Relaxed structures: amorphous SiO2/HfO2 with an oxide layer of 50% Al and 50% Mo

Each slab has the added oxide between SiO2 below and HfO2 above. Learned potentials melted, quenched and relaxed it. DFT then relaxed only its middle, for up to 12 steps.

A slab (Al4Hf24Mo4O114Si24), relaxed in r2SCAN:
170
Lattice="10.5 0 0 0 10.5 0 0 0 30" pbc="T T F"
O 9.397 2.346 5.406
O 0.727 4.237 5.439
O 8.346 4.826 5.413
Si 9.644 3.925 5.808
O 1.41 1.772 5.875
O 10.32 10.194 5.897
O 6.551 6.678 6.019
O 3.377 3.662 6.083
Si 10.37 1.303 6.192
Si 1.814 3.294 6.286
O 2.364 9.515 6.401
Si 7.235 5.285 6.529
O 4.699 8.564 6.625
O 6.019 4.172 6.674
O 4.219 6.012 6.944
Si 0.819 9.331 6.851
Si 5.361 7.169 7.011
Si 4.443 4.417 7.067
O 0.429 7.787 7.18
O 9.6 4.135 7.394
Si 3.451 9.07 7.529
O 9.992 1.498 7.773
O 1.483 3.366 7.884
O 7.773 5.666 8.039
O 2.749 7.837 8.367
O 0.869 9.965 8.351
Si 0.24 4.218 8.513
Si 1.226 7.245 8.528
O 5.928 7.349 8.539
O 4.053 10.207 8.532
O 4.112 3.984 8.592
O 0.948 5.666 8.624
Si 10.428 0.563 9.027
Si 7.287 6.693 9.207
O 6.515 0.386 9.523
O 9.071 0.065 9.757
Si 4.914 0.242 9.799
O 0.547 7.712 9.914
O 8.439 7.665 9.912
O 0.899 1.373 9.953
O 10.111 3.991 9.953
O 4.468 1.771 10.081
Si 3.892 3.279 10.078
O 6.719 5.765 10.379
Si 7.782 0.781 10.476
O 8.216 2.369 10.6
O 2.471 3.061 10.901
O 4.392 7.042 10.943
Si 9.788 7.889 10.888
O 4.652 4.325 11.028
O 4.627 9.722 11.04
Si 9.373 3.314 11.21
Si 5.352 5.75 11.227
Si 1.382 1.944 11.361
O 10.298 9.245 11.708
Si 3.992 8.405 11.759
O 2.389 8.633 11.908
O 7.399 0.368 11.968
O 0.066 2.6 12.062
O 9.624 6.853 12.14
O 8.781 4.413 12.242
O 1.745 0.642 12.264
Si 1.212 9.6 12.47
O 5.898 5.813 12.746
Si 9.271 5.667 13.159
O 3.315 5.688 13.254
O 4.568 8.137 13.268
Al 7.02 1.316 13.362
O 6.589 2.968 13.389
Al 6.688 4.62 13.843
O 0.078 5.3 14.086
O 0.999 9.363 14.063
O 8.061 5.825 14.232
Mo 4.458 6.446 14.221
O 8.557 1.214 14.307
O 5.982 0.189 14.359
O 2.298 3.989 14.866
O 5.501 5.183 15.055
O 6.214 7.824 15.268
Si 0.311 9.342 15.525
Mo 0.923 4.601 15.583
O 3.416 6.919 15.606
O 9.681 8.185 15.597
Mo 5.905 9.621 15.785
Mo 8.996 1.797 15.924
O 7.465 2.873 15.945
O 10.271 0.311 15.98
O 10.227 3.16 15.968
Hf 8.012 7.33 16.214
O 4.337 3.021 16.45
O 4.311 9.178 16.489
O 1.218 6.005 16.626
O 1.529 9.071 16.643
O 7.469 9.447 16.585
Al 5.959 2.518 16.794
Al 2.981 8.081 16.781
O 5.632 0.75 17.011
O 2.231 1.227 16.962
O 8.589 5.619 16.962
Si 3.011 2.602 17.246
O 8.394 1.165 17.488
O 1.943 3.842 17.451
O 2.902 7.432 18.408
O 7.567 7.525 18.388
Hf 1.492 10.446 18.364
O 6.349 2.581 18.54
O 10.186 9.353 18.546
Hf 1.905 5.597 18.712
O 3.574 2.223 18.774
Hf 8.575 5.73 18.931
Hf 5.179 0.798 19.011
O 0.12 1.31 18.967
O 0.009 6.483 19.014
O 3.668 9.984 19.093
Hf 8.826 0.211 19.22
O 9.033 3.832 19.511
O 3.643 4.987 19.521
O 6.727 10.108 19.486
O 6.839 5.086 19.866
O 1.349 4.213 20.119
Hf 7.097 3.252 20.248
O 1.558 9.454 20.224
Hf 10.48 8.124 20.261
Hf 7.084 8.21 20.258
Hf 3.303 8.285 20.257
Hf 0.045 2.748 20.358
Hf 3.27 3.306 20.418
O 5.199 7.625 20.69
O 8.823 9.35 20.677
O 8.657 1.686 20.754
O 5.224 2.029 20.768
O 8.675 6.894 20.795
O 1.8 6.981 20.801
O 1.821 1.839 20.888
O 3.48 3 22.448
O 6.98 3.002 22.448
O 10.474 3.004 22.45
O 3.479 8.252 22.46
O 6.981 8.254 22.461
O 10.473 8.255 22.462
O 3.482 0.473 22.645
O 6.983 0.474 22.648
O 10.481 0.476 22.648
O 3.482 5.727 22.651
O 6.984 5.727 22.653
O 10.482 5.729 22.655
Hf 1.731 1.589 22.931
Hf 5.233 1.588 22.931
Hf 8.731 1.592 22.934
Hf 1.732 6.841 22.945
Hf 5.234 6.84 22.945
Hf 8.732 6.845 22.948
Hf 3.482 4.251 24.034
Hf 6.983 4.251 24.036
Hf 10.482 4.253 24.037
Hf 3.482 9.507 24.04
Hf 6.982 9.506 24.043
Hf 10.481 9.508 24.044
O 1.731 2.959 24.402
O 5.232 2.958 24.403
O 8.73 2.959 24.408
O 1.729 8.212 24.415
O 5.231 8.211 24.417
O 8.729 8.212 24.423
O 1.733 0.154 24.462
O 5.231 0.154 24.463
O 8.732 0.156 24.465
O 1.735 5.399 24.468
O 5.232 5.398 24.467
O 8.733 5.4 24.469

A slab (Al4Hf24Mo4O114Si24), relaxed in r2SCAN:
170
Lattice="10.5 0 0 0 10.5 0 0 0 30" pbc="T T F"
O 9.19 0.723 5.372
O 6.332 1.3 5.352
O 3.861 0.31 5.515
O 1.359 10.039 5.598
O 3.289 8.157 5.779
O 3.444 5.372 5.931
Si 7.74 1.018 6.126
Si 10.483 0.13 6.244
Si 4.929 1.329 6.205
Si 2.856 9.693 6.161
O 4.402 2.863 6.286
Si 3.821 6.833 6.558
O 5.456 6.79 6.575
O 7.414 4.981 6.845
O 1.947 3.514 6.931
Si 3.469 4.04 6.881
O 8.003 7.577 6.941
O 7.447 10.14 6.908
O 0.426 1.409 7.114
O 7.867 2.301 7.113
O 9.841 3.925 7.079
O 9.927 9.384 7.117
Si 6.879 6.454 7.27
Si 0.567 2.962 7.505
Si 8.284 3.799 7.54
Si 8.409 9.022 7.546
O 5.157 0.792 7.739
O 3.045 9.826 7.791
O 3.082 6.84 8.036
O 3.98 4.497 8.386
O 5.314 8.679 8.559
Si 4.472 10.071 8.565
O 6.716 6.516 8.889
O 0.556 2.949 9.123
O 8.104 3.951 9.132
O 8.279 9.181 9.138
Si 3.455 5.808 9.223
Si 5.756 7.536 9.66
O 4.284 0.008 10.092
O 4.542 6.602 10.134
O 2.305 5.496 10.315
Si 0.624 2.049 10.447
O 9.854 1.023 10.513
O 2.005 1.228 10.461
Si 7.519 3.674 10.608
O 7.395 2.064 10.688
Si 8.022 8.9 10.718
O 6.611 8.12 10.886
O 6.074 4.239 11.072
Si 3.287 0.606 11.2
Si 8.497 1.151 11.418
O 9.295 8.189 11.439
O 7.804 10.235 11.581
O 8.642 4.181 11.674
O 0.51 3.002 11.751
Si 2.599 5.767 11.907
O 4.062 1.758 12.065
O 2.957 7.317 12.177
O 2.872 9.934 12.205
O 3.79 4.765 12.359
Si 5.406 4.585 12.524
Si 9.654 3.302 12.604
O 8.922 1.858 12.829
O 1.287 5.46 12.763
Si 9.841 8.17 12.965
Si 2.496 8.604 13.04
O 6.105 5.905 13.065
O 0.868 8.615 13.138
O 9.611 6.683 13.543
O 5.478 3.344 13.639
Mo 3.827 2.014 13.924
O 8.926 9.159 13.948
O 2.156 1.96 14.001
O 9.971 4.096 13.962
Si 0.205 5.544 13.951
O 6.148 8.565 14.441
Al 6.02 6.811 14.493
O 3.249 8.598 14.453
O 4.5 0.508 14.558
Al 4.708 9.328 15.088
O 0.851 5.959 15.342
O 7.173 4.453 15.438
O 4.037 3.017 15.551
O 4.88 6.134 15.637
O 7.535 6.886 15.573
Mo 8.213 8.584 15.568
Mo 5.877 3.293 15.84
O 6.571 1.774 15.891
O 9.656 8.131 16.459
O 7.385 9.591 16.712
O 4.761 8.987 16.821
Hf 7.263 5.578 17.227
Hf 0.489 6.305 17.235
Hf 4.043 6.996 17.191
O 9.188 5.569 17.282
O 2.031 4.819 17.439
O 2.133 7.715 17.382
O 5.865 3.916 17.605
O 5.954 6.957 17.976
Hf 6.019 9.057 18.594
O 1.422 2.542 18.78
O 3.922 5.612 18.755
O 8.436 2.56 18.868
O 0.51 10.215 18.881
Mo 2.311 4.095 19.036
O 0.324 7.588 19.03
O 7.898 7.788 19.003
O 4.04 8.244 19.104
Hf 2.059 8.89 19.128
O 0.296 4.828 19.168
O 7.466 4.859 19.214
O 4.016 3.169 19.259
O 7.599 10.281 19.267
O 5.089 0.195 19.421
Al 5.717 4.022 19.505
Hf 9.321 9.2 19.5
Al 9.16 4.035 19.635
O 2.497 0.141 20.318
Hf 7.873 1.47 20.347
Hf 0.761 1.311 20.41
Hf 4.067 1.463 20.476
O 2.291 5.273 20.535
Hf 7.447 6.527 20.534
Hf 4.131 6.711 20.483
Hf 0.423 6.342 20.642
O 6.031 2.604 20.73
O 5.642 5.359 20.717
O 9.505 0.244 20.827
O 9.163 5.411 20.887
O 2.218 7.837 20.887
O 5.88 7.939 20.895
O 9.572 2.79 20.971
O 2.317 2.615 21.057
O 9.41 7.947 21.07
O 0.638 1.518 22.623
O 4.134 1.519 22.625
O 7.636 1.518 22.624
O 0.638 6.769 22.628
O 4.135 6.768 22.628
O 7.633 6.77 22.628
O 0.635 4.04 22.816
O 4.136 4.041 22.821
O 7.636 4.041 22.819
O 0.635 9.29 22.819
O 4.138 9.293 22.817
O 7.634 9.29 22.822
Hf 2.385 2.922 23.109
Hf 5.885 2.923 23.109
Hf 9.385 2.922 23.108
Hf 2.386 8.173 23.112
Hf 5.884 8.171 23.114
Hf 9.385 8.172 23.113
Hf 0.636 0.257 24.205
Hf 4.137 0.257 24.206
Hf 7.636 0.256 24.207
Hf 0.636 5.506 24.207
Hf 4.135 5.506 24.21
Hf 7.636 5.506 24.208
O 2.384 1.546 24.581
O 5.886 1.541 24.576
O 9.385 1.542 24.577
O 2.383 4.355 24.635
O 5.886 4.351 24.638
O 9.386 4.353 24.636
O 2.385 6.797 24.584
O 5.882 6.792 24.584
O 9.386 6.793 24.582
O 2.387 9.607 24.634
O 5.885 9.6 24.643
O 9.386 9.603 24.639

A slab (Al4Hf24Mo4O114Si24), relaxed in r2SCAN:
170
Lattice="10.5 0 0 0 10.5 0 0 0 30" pbc="T T F"
O 3.067 4.83 5.397
O 5.625 4.54 5.517
O 4.667 7.1 5.466
O 2.52 8.545 5.593
O 5.421 1.825 5.778
O 1.335 2.779 5.807
O 0.708 10.421 5.85
Si 4.436 5.567 5.911
O 0.04 7.7 5.927
O 4.965 9.688 5.91
O 9.241 5.176 6.038
Si 4.02 8.399 6.202
O 3.071 0.876 6.299
O 7.597 3.036 6.277
Si 1.106 8.886 6.31
Si 1.522 1.25 6.413
Si 5.995 3.208 6.382
Si 2.011 4.146 6.439
Si 4.64 0.647 6.544
Si 10.241 6.297 6.705
O 1.077 5.396 6.893
Si 8.636 4.002 7.007
O 4.352 5.691 7.532
O 9.753 3.099 7.748
O 2.792 3.655 7.793
O 3.855 8.33 7.832
O 5.402 3.393 7.907
O 1.316 8.785 7.937
O 1.115 1.322 7.958
O 5.012 0.699 8.128
O 9.558 6.74 8.125
O 7.817 4.798 8.163
Si 4.153 4.334 8.391
Si 10.461 2.067 8.766
Si 2.661 8.774 8.854
Si 8.626 5.834 9.093
O 9.475 0.914 9.365
O 2.964 10.255 9.423
Si 4.346 0.571 9.585
O 3.979 4.735 9.925
O 0.661 2.81 10.016
O 7.574 6.636 10.009
O 9.614 5.011 10.072
O 2.598 7.862 10.188
O 3.941 1.969 10.318
O 5.338 10.325 10.636
Si 9.541 0.21 10.823
O 0.028 9.402 10.911
O 8.089 10.13 11.218
Si 4.236 5.084 11.483
Si 0.552 2.613 11.618
O 5.723 5.628 11.644
Si 7.144 6.318 11.553
Si 9.73 5.269 11.664
O 10.29 6.776 11.83
Si 2.892 7.809 11.8
O 10.017 1.381 11.871
Si 3.58 2.213 11.892
O 3.228 6.23 12.027
O 1.999 2.197 12.191
O 8.214 5.308 12.247
Si 0.035 8.343 12.171
Si 5.044 10.11 12.227
O 4.11 3.688 12.307
O 0.08 4.034 12.275
O 7.106 7.746 12.258
O 4.096 8.789 12.3
Si 7.76 9.189 12.508
O 4.262 0.977 12.745
O 1.586 8.283 12.661
O 9.279 8.879 13.118
O 6.428 9.976 13.094
O 1.89 0.109 14.303
O 4.134 6.746 14.652
O 4.485 9.827 15.288
Mo 3.048 0.424 15.466
O 3.334 2.162 15.638
O 7.358 8.612 15.641
O 0.517 3.16 15.958
Al 5.797 9.084 16.209
Mo 3.877 6.565 16.29
O 8.579 0.79 16.393
O 5.838 2.385 16.433
O 8.355 3.602 16.385
O 2.746 4.931 16.458
O 10.293 8.931 16.589
O 2.46 7.633 16.667
Mo 7.585 2.192 16.87
O 5.172 5.163 16.87
Mo 1.03 4.223 17.141
O 5.205 7.617 17.071
Hf 8.464 9.227 17.094
O 2.316 10.413 17.082
Hf 4.152 3.34 17.219
O 10.439 5.659 17.155
Al 1.339 8.857 17.249
O 6.358 10.178 17.46
O 2.305 3.221 18.202
O 8.365 7.585 18.501
O 7.516 2.168 18.698
O 4.313 1.618 18.775
O 0.018 3.87 18.802
Hf 5.91 5.799 18.795
O 4.857 4.076 18.992
O 1.331 9.079 18.974
O 7.723 4.884 19.075
Hf 9.587 5.803 19.15
O 4.025 6.556 19.239
O 4.307 9.631 19.191
O 8.217 10.155 19.188
Hf 5.977 0.412 19.286
O 0.627 1.131 19.339
Hf 2.568 0.379 19.367
O 1.07 6.362 19.471
Al 9.594 0.518 19.937
Al 2.632 5.911 20.069
O 6.249 7.285 20.201
Hf 7.971 8.426 20.425
Hf 0.734 2.93 20.495
Hf 7.738 3.363 20.547
Hf 4.38 2.994 20.614
Hf 4.41 8.242 20.601
O 2.604 1.912 20.731
O 6.108 1.925 20.737
O 9.534 7.173 20.726
Hf 0.911 8.135 20.688
O 9.339 2.002 20.798
O 2.616 4.415 20.937
O 9.585 4.506 20.979
O 6.173 9.671 20.964
O 9.791 9.673 21.047
O 6.063 4.502 21.084
O 2.566 9.734 21.061
O 2.683 7.226 21.219
O 0.87 3.312 22.689
O 4.367 3.31 22.691
O 7.867 3.311 22.689
O 0.869 8.562 22.688
O 4.367 8.56 22.689
O 7.869 8.561 22.686
O 0.87 0.589 22.882
O 4.369 0.588 22.883
O 7.868 0.588 22.882
O 0.869 5.838 22.883
O 4.369 5.837 22.886
O 7.87 5.837 22.882
Hf 2.618 4.724 23.174
Hf 6.119 4.724 23.174
Hf 9.619 4.724 23.173
Hf 2.618 9.975 23.172
Hf 6.118 9.975 23.171
Hf 9.619 9.976 23.171
Hf 0.87 2.06 24.272
Hf 4.369 2.06 24.273
Hf 7.869 2.06 24.272
Hf 0.869 7.311 24.272
Hf 4.37 7.31 24.273
Hf 7.87 7.31 24.27
O 2.616 3.355 24.649
O 6.118 3.356 24.648
O 9.618 3.353 24.645
O 2.617 8.605 24.646
O 6.119 8.606 24.645
O 9.617 8.604 24.643
O 2.62 0.913 24.697
O 6.119 0.914 24.697
O 9.618 0.913 24.696
O 2.619 6.164 24.698
O 6.12 6.165 24.696
O 9.619 6.163 24.697

A slab (Al4Hf24Mo4O114Si24), relaxed in r2SCAN:
170
Lattice="10.5 0 0 0 10.5 0 0 0 30" pbc="T T F"
O 4.816 9.271 5.429
O 5.303 1.534 5.555
O 7.318 10.379 5.64
O 2.946 6.941 5.652
O 1.127 8.597 5.743
O 5.71 4.229 5.856
Si 5.718 0.02 6.002
O 1.994 0.681 6.072
O 5.503 6.865 6.137
Si 4.252 7.87 6.145
O 0.053 6.23 6.219
Si 1.434 7.113 6.338
O 9.991 10.393 6.346
Si 5.011 2.874 6.437
O 3.381 3.003 6.403
O 7.854 5.862 6.355
O 0.699 2.908 6.512
O 8.59 2.023 6.63
Si 6.28 5.552 6.643
Si 1.025 9.971 6.571
Si 8.499 0.38 6.652
Si 2.096 2.129 6.828
Si 9.253 5.872 7.187
Si 9.8 2.844 7.359
O 5.594 0.103 7.626
O 3.852 8.416 7.611
O 9.397 4.352 7.726
O 5.571 2.79 7.982
O 1.685 7.072 7.957
O 1.512 9.627 8.101
O 8.112 10.235 8.095
O 6.005 5.307 8.244
O 2.183 1.842 8.433
O 9.069 6.907 8.45
Si 2.499 8.381 8.493
O 10.091 1.973 8.696
Si 6.66 10.375 8.807
Si 5.738 3.947 9.12
O 6.733 8.688 9.224
Si 1.017 2.03 9.534
Si 7.983 7.626 9.576
O 6.844 0.921 9.962
O 4.456 4.314 10.031
O 2.524 8.484 10.079
O 1.306 3.484 10.206
O 6.849 3.452 10.205
O 7.355 6.357 10.415
O 4.372 6.911 10.647
O 1.058 0.906 10.711
O 8.768 8.482 10.771
O 4.536 9.755 10.996
Si 6.931 2.088 11.08
Si 3.738 8.321 11.107
Si 4.29 5.395 11.238
Si 1.686 3.852 11.758
O 2.847 5 11.883
O 5.621 1.647 11.965
O 8.256 2.157 12.03
Si 7.123 5.99 11.995
O 6.778 9.804 12.122
Si 5.364 0.047 12.174
O 5.592 5.407 12.231
Si 8.013 8.785 12.181
Si 1.386 1.109 12.297
O 2.289 2.456 12.411
O 0.288 4.185 12.455
O 8.076 4.889 12.606
Al 9.186 3.608 12.741
O 3.344 8.163 12.664
O 7.445 7.399 12.795
O 2.015 10.334 13.03
O 10.478 1.371 13.066
O 8.981 9.695 13.172
O 4.547 10.36 13.562
Si 3.195 9.427 13.678
Mo 8.873 0.87 13.952
O 0.183 7.841 14.041
O 7.174 0.857 14.388
O 8.991 2.923 14.406
O 10.103 5.279 15.126
O 3.048 8.897 15.156
O 4.173 4.182 15.345
O 2.054 1.768 15.394
O 6.647 6.278 15.369
O 6.375 9.084 15.386
Mo 10.314 7.027 15.465
O 9.5 0.611 15.578
Al 9.437 3.832 15.82
Hf 5.983 4.427 15.934
O 5.914 2.431 15.997
Hf 3.708 2.433 16.194
O 8.807 7.639 16.164
Hf 6.238 0.479 16.38
Mo 6.594 7.696 16.464
Hf 0.718 1.194 16.633
O 1.284 7.046 16.564
Al 2.287 8.533 16.622
O 4.389 0.556 16.742
O 8.034 4.209 16.767
O 0.96 9.705 16.811
O 0.124 3.212 17.002
O 5.016 7.57 17.125
O 7.271 9.363 17.622
O 3.041 3.491 17.779
O 5.654 4.716 17.876
O 1.918 1.075 18.268
O 6.86 1.056 18.31
O 7.205 6.835 18.303
O 9.665 0.633 18.432
Hf 1.184 4.383 18.398
O 2.658 8.622 18.368
Hf 7.815 4.87 18.652
O 9.688 8.771 18.711
O 9.948 5.537 18.835
Al 4.201 4.619 18.933
O 2.685 5.713 18.879
Hf 1.009 9.697 18.938
Mo 8.249 10.167 18.965
O 7.339 3.419 19.788
O 4.439 3.136 19.882
Hf 2.742 1.82 20.006
Hf 6.104 1.907 20.05
O 1.399 3.401 19.991
Hf 9.58 7.232 20.002
Hf 3.064 7.387 19.972
Hf 6.27 7.366 20.113
O 4.701 8.47 20.126
O 1.03 7.845 20.215
O 7.917 8.625 20.226
O 4.71 5.871 20.305
O 1.327 0.322 20.548
O 7.821 0.593 20.482
O 4.457 0.7 20.487
O 7.977 5.955 20.529
O 2.795 1.741 22.139
O 6.291 1.738 22.141
O 9.796 1.737 22.145
O 2.797 6.991 22.147
O 6.293 6.988 22.15
O 9.792 6.987 22.149
O 2.79 4.465 22.342
O 6.291 4.463 22.341
O 9.796 4.46 22.34
O 2.791 9.716 22.345
O 6.294 9.71 22.34
O 9.792 9.712 22.336
Hf 1.042 0.328 22.626
Hf 4.544 0.325 22.627
Hf 8.042 0.326 22.626
Hf 1.043 5.576 22.634
Hf 4.542 5.578 22.634
Hf 8.045 5.577 22.632
Hf 2.792 2.988 23.727
Hf 6.291 2.99 23.724
Hf 9.793 2.991 23.727
Hf 2.792 8.241 23.731
Hf 6.294 8.239 23.731
Hf 9.793 8.243 23.729
O 1.05 1.695 24.099
O 4.544 1.695 24.099
O 8.036 1.698 24.097
O 1.049 6.948 24.103
O 4.543 6.945 24.109
O 8.045 6.947 24.105
O 1.041 4.135 24.16
O 4.539 4.135 24.155
O 8.044 4.137 24.152
O 1.038 9.388 24.154
O 4.544 9.385 24.153
O 8.044 9.389 24.153

A slab (Al4Hf24Mo4O114Si24), relaxed in r2SCAN:
170
Lattice="10.5 0 0 0 10.5 0 0 0 30" pbc="T T F"
O 3.835 1.949 5.474
O 5.42 7.312 5.473
O 7.179 9.641 5.634
O 4.566 9.791 5.556
O 4.214 4.76 5.721
O 2.009 0.063 5.908
O 2.869 7.014 6.012
O 0.617 8.298 5.965
Si 5.799 8.831 6.039
O 9.753 10.49 5.966
Si 3.579 0.453 6.117
O 0.619 5.64 6.1
Si 4.319 6.324 6.216
O 7.817 1.751 6.323
Si 3.627 3.347 6.32
Si 8.202 0.136 6.446
O 2.006 3.444 6.498
Si 0.658 9.84 6.462
O 9.778 3.491 6.608
Si 1.352 7.005 6.56
Si 0.667 4.243 6.93
Si 8.435 2.931 7.308
O 5.976 8.555 7.632
O 3.978 0.544 7.695
O 4.425 3.103 7.716
O 7.401 4.099 7.831
O 4.625 6.351 7.819
O 8.092 10.269 8.041
O 0.725 9.852 8.071
O 1.272 7.04 8.194
O 0.771 4.534 8.529
Si 4.677 1.736 8.554
Si 5.634 7.336 8.645
O 8.822 2.155 8.675
O 6.238 1.427 8.878
Si 1.13 8.534 9.004
Si 7.788 0.97 9.089
O 6.863 6.361 9.095
Si 7.051 4.744 9.335
O 2.536 8.906 9.707
O 3.736 1.783 9.848
O 5.04 8.079 9.939
O 5.708 4.073 10.013
Si 0.978 4.939 10.061
O 2.414 5.708 10.145
O 10.474 8.425 10.127
O 8.151 4.428 10.533
O 8.163 0.455 10.551
O 10.282 5.915 10.598
Si 3.781 8.718 10.722
O 1.027 3.581 10.948
Si 9.805 7.357 11.143
Si 3.844 1.276 11.365
O 4.156 10.165 11.401
O 8.274 7.693 11.542
Si 5.274 3.878 11.589
Si 2.984 5.999 11.635
O 10.416 1.414 11.778
O 3.416 7.565 11.813
Si 8.857 1.027 11.899
O 4.122 4.917 11.941
O 4.951 2.319 11.973
O 2.448 1.57 12.094
Si 1.097 2.458 12.097
Si 7.99 3.966 12.113
O 8.047 2.368 12.244
O 6.487 4.381 12.539
O 1.773 5.643 12.585
O 10.37 7.622 12.701
O 8.733 10.38 12.999
O 8.978 4.532 13.254
Hf 8.491 8.507 13.403
O 1.04 3.102 13.617
Al 0.861 6.556 13.652
O 1.912 7.645 14.458
O 6.89 8.89 14.495
O 8.115 6.534 14.555
O 3.155 5.06 14.719
O 4.563 7.566 14.747
Si 9.078 5.179 14.769
O 0.141 5.58 14.868
O 3.323 2.401 15.025
Mo 2.159 3.737 15.01
O 3.008 10 15.095
O 9.532 8.846 15.267
Hf 6.346 6.957 15.485
Mo 3.124 8.3 15.525
O 5.38 0.43 15.769
Al 3.789 0.924 15.885
Al 6.649 9.868 15.972
O 8.69 4.429 16.14
O 0.207 0.526 16.464
O 6.273 5.348 16.509
O 1.665 3.975 16.704
Mo 10.328 9.406 16.737
O 1.293 8.319 16.774
O 6.692 8.308 16.911
O 7.595 0.419 17.137
O 3.603 7.933 17.228
O 2.952 1.019 17.36
Hf 7.672 4.801 17.858
O 9.21 9.163 18.188
O 5.704 2.187 18.343
O 8.648 6.501 18.252
O 8.108 2.766 18.54
O 0.716 6.241 18.556
Mo 7.109 1.106 18.725
O 0.535 2.658 18.681
Hf 1.686 4.434 18.738
O 6.26 6.264 18.847
Hf 2.096 7.784 18.765
O 1.182 9.756 18.818
Hf 7.285 8.003 18.906
Hf 2.085 1.155 19.033
O 6.176 9.875 19.03
O 3.144 5.859 19.112
O 3.005 3.063 19.427
O 8.702 0.796 19.843
O 3.651 8.274 19.94
O 8.698 4.589 19.972
O 3.752 0.635 20.108
Hf 9.654 2.747 20.07
Hf 4.788 6.338 20.135
Hf 9.812 6.275 20.052
Hf 10.074 9.675 20.121
Hf 4.781 2.584 20.158
Al 4.785 9.623 20.321
O 8.724 8.045 20.378
O 0.799 7.923 20.543
O 0.627 0.982 20.649
O 6.265 1.238 20.618
O 5.536 4.43 20.56
O 0.683 4.498 20.554
O 5.983 8.038 20.635
O 4.789 2.741 22.238
O 10.044 2.725 22.239
O 4.792 6.231 22.238
O 10.047 6.228 22.241
O 4.791 9.729 22.231
O 10.04 9.734 22.234
O 2.068 2.735 22.438
O 7.317 2.735 22.433
O 2.071 6.232 22.434
O 7.323 6.229 22.428
O 2.068 9.734 22.426
O 7.314 9.73 22.437
Hf 0.952 0.983 22.72
Hf 6.205 0.983 22.72
Hf 0.955 4.484 22.725
Hf 6.201 4.484 22.723
Hf 0.955 7.984 22.718
Hf 6.204 7.978 22.719
Hf 3.539 2.735 23.824
Hf 8.789 2.73 23.822
Hf 3.54 6.234 23.824
Hf 8.788 6.229 23.821
Hf 3.538 9.733 23.814
Hf 8.791 9.73 23.819
O 2.392 0.982 24.245
O 4.831 0.985 24.186
O 7.642 0.984 24.247
O 10.082 0.978 24.194
O 4.833 4.486 24.198
O 7.641 4.484 24.25
O 10.082 4.479 24.195
O 2.392 7.987 24.245
O 4.832 7.984 24.191
O 7.642 7.976 24.247
O 10.082 7.985 24.188
O 2.391 4.487 24.255
